Relaxed point defects in GeNb2Te4 (P-1)

Each is one defect in a periodic cell, named by the atoms that it adds and removes. Nearby atoms may have rearranged, and its site needn't be the most stable one. Unless it was free, the lattice is the bulk crystal's, which may come from another functional.

Te in place of one Nb atom (Ge8Nb15Te33, charge -1), relaxed in r2SCAN+rVV10:
56
Lattice="5.4934 5.9579 -7.1859 -7.4696 5.9562 -7.1837 -5.4913 9.9384 7.1872" pbc="T T T"
Te -2.353 9.126 -9.069
Te 0.455 10.832 -9.096
Te -2.83 13.012 -9.094
Te -5.609 14.862 -9.103
Ge -1.012 5.992 -7.175
Te -4.047 7.246 -7.167
Nb 2.959 7.213 -7.188
Nb -6.759 8.644 -7.183
Nb -0.24 8.661 -7.183
Ge -4.196 10.126 -7.194
Nb -1.613 11.248 -7.193
Nb -4.938 12.699 -7.185
Ge -7.454 13.915 -7.189
Nb -3.531 15.185 -7.184
Nb -6.766 16.608 -7.182
Te 3.621 4.996 -5.277
Te 0.911 6.87 -5.269
Te -8.84 9.027 -5.295
Te -2.345 9.14 -5.299
Te -6.05 10.865 -5.285
Te 0.451 10.854 -5.288
Te -2.816 13.007 -5.288
Te -5.613 14.84 -5.265
Te -8.854 16.944 -5.269
Te -6.077 18.768 -5.271
Te -2.761 4.909 -5.232
Te -5.923 6.721 -5.045
Te -1.367 3.065 -1.897
Te 1.421 4.914 -1.91
Te -1.807 7.032 -1.919
Te -4.596 8.874 -1.922
Te -7.858 10.989 -1.895
Te -1.385 11.002 -1.909
Te -5.056 12.819 -1.899
Te 1.399 12.82 -1.895
Te -8.255 14.863 -1.924
Te -1.87 14.944 -1.904
Te -4.586 16.814 -1.912
Ge -3.217 3.962 -0.006
Nb -0.65 5.235 -0.008
Nb -3.886 6.675 -0.02
Ge -6.449 7.957 -0.024
Nb -2.521 9.21 -0.007
Nb -5.772 10.634 -0.004
Ge -9.699 11.912 0.015
Ge -3.23 11.922 0.004
Nb -7.16 13.163 0.006
Nb -0.692 13.172 0.006
Nb -10.423 14.58 0.016
Nb -3.943 14.638 0.002
Ge -0.036 15.879 -0.002
Te -1.821 7.01 1.893
Te -4.613 8.836 1.883
Te -7.848 10.976 1.908
Te -5.055 12.816 1.903
Te -3.93 10.737 5.062

Te in place of one Nb atom (Ge8Nb15Te33, charge -3), loosely relaxed in r2SCAN+rVV10:
56
Lattice="5.4934 5.9579 -7.1859 -7.4696 5.9562 -7.1837 -5.4913 9.9384 7.1872" pbc="T T T"
Te -2.318 9.134 -9.082
Te 0.419 10.891 -9.127
Te -2.836 13.015 -9.11
Te -5.62 14.859 -9.109
Ge -7.43 5.987 -7.187
Ge -1.025 6.029 -7.152
Te -3.643 7.004 -7.152
Nb 2.958 7.204 -7.187
Nb -6.758 8.706 -7.193
Nb -0.185 8.74 -7.184
Ge -4.251 9.989 -7.211
Nb -1.64 11.255 -7.192
Nb -4.937 12.67 -7.204
Nb -3.536 15.177 -7.184
Nb -6.772 16.62 -7.184
Ge -4.216 17.859 -7.159
Te 3.644 5.053 -5.275
Te 0.869 6.856 -5.279
Te -8.855 9.051 -5.318
Te -2.306 9.153 -5.282
Te -6.071 10.902 -5.292
Te 0.448 10.912 -5.285
Te -2.845 13.001 -5.285
Te -5.634 14.825 -5.283
Te -8.859 16.956 -5.268
Te -6.098 18.763 -5.253
Te -2.834 4.716 -5.08
Te -5.812 6.806 -5.111
Te -11.323 16.754 -2.06
Te -8.329 14.721 -2.023
Te -1.375 3.061 -1.902
Te 1.405 4.934 -1.941
Te -1.823 7.06 -1.939
Te -4.615 8.895 -1.919
Te -7.862 10.965 -1.893
Te -1.402 11.03 -1.903
Te -5.083 12.832 -1.879
Te 1.383 12.822 -1.888
Te -1.852 14.986 -1.883
Te -4.639 16.776 -1.889
Ge -3.231 3.974 -0.035
Nb -0.674 5.25 -0.036
Nb -3.902 6.693 -0.037
Ge -6.468 7.953 -0.02
Ge 0.008 7.964 -0.028
Nb -2.539 9.228 -0.011
Nb -5.786 10.644 0.007
Ge -3.236 11.935 0.017
Nb -7.205 13.156 0.028
Nb -0.693 13.196 0.017
Nb -10.431 14.558 0.035
Nb -3.927 14.629 0.017
Te -1.829 7.023 1.868
Te -4.622 8.844 1.885
Te -7.848 10.936 1.923
Te -5.074 12.825 1.916

Te in place of one Nb atom (Ge8Nb15Te33, charge -2, atomic moments summing to 0.8 μB), loosely relaxed in r2SCAN+rVV10:
56
Lattice="5.4934 5.9579 -7.1859 -7.4696 5.9562 -7.1837 -5.4913 9.9384 7.1872" pbc="T T T"
Te -2.324 9.123 -9.085
Te 0.431 10.882 -9.107
Te -2.84 13.006 -9.106
Te -5.62 14.856 -9.107
Ge -7.457 5.98 -7.187
Ge -0.998 6.003 -7.161
Te -3.672 7.029 -7.154
Nb 2.962 7.208 -7.184
Nb -6.767 8.701 -7.188
Nb -0.205 8.72 -7.182
Ge -4.251 9.989 -7.201
Nb -1.641 11.246 -7.193
Nb -4.939 12.669 -7.197
Nb -3.538 15.175 -7.187
Nb -6.776 16.618 -7.185
Ge -4.222 17.857 -7.167
Te 3.634 5.032 -5.273
Te 0.882 6.868 -5.268
Te -8.852 9.044 -5.303
Te -2.311 9.147 -5.273
Te -6.07 10.894 -5.281
Te 0.447 10.904 -5.29
Te -2.839 12.996 -5.288
Te -5.63 14.829 -5.279
Te -8.862 16.956 -5.27
Te -6.091 18.77 -5.261
Te -2.812 4.776 -5.132
Te -5.837 6.787 -5.117
Te -11.328 16.743 -2.05
Te -8.302 14.757 -1.998
Te -1.376 3.064 -1.9
Te 1.406 4.93 -1.934
Te -1.82 7.056 -1.932
Te -4.614 8.893 -1.923
Te -7.866 10.973 -1.894
Te -1.4 11.026 -1.906
Te -5.075 12.835 -1.885
Te 1.383 12.827 -1.895
Te -1.862 14.972 -1.893
Te -4.622 16.797 -1.9
Ge -3.225 3.975 -0.02
Nb -0.672 5.252 -0.022
Nb -3.899 6.695 -0.03
Ge -6.469 7.951 -0.023
Ge 0.007 7.963 -0.021
Nb -2.538 9.227 -0.011
Nb -5.785 10.642 0
Ge -3.237 11.931 0.012
Nb -7.193 13.157 0.017
Nb -0.692 13.195 0.013
Nb -10.424 14.562 0.022
Nb -3.93 14.634 0.013
Te -1.831 7.028 1.879
Te -4.624 8.849 1.884
Te -7.854 10.951 1.913
Te -5.071 12.826 1.911
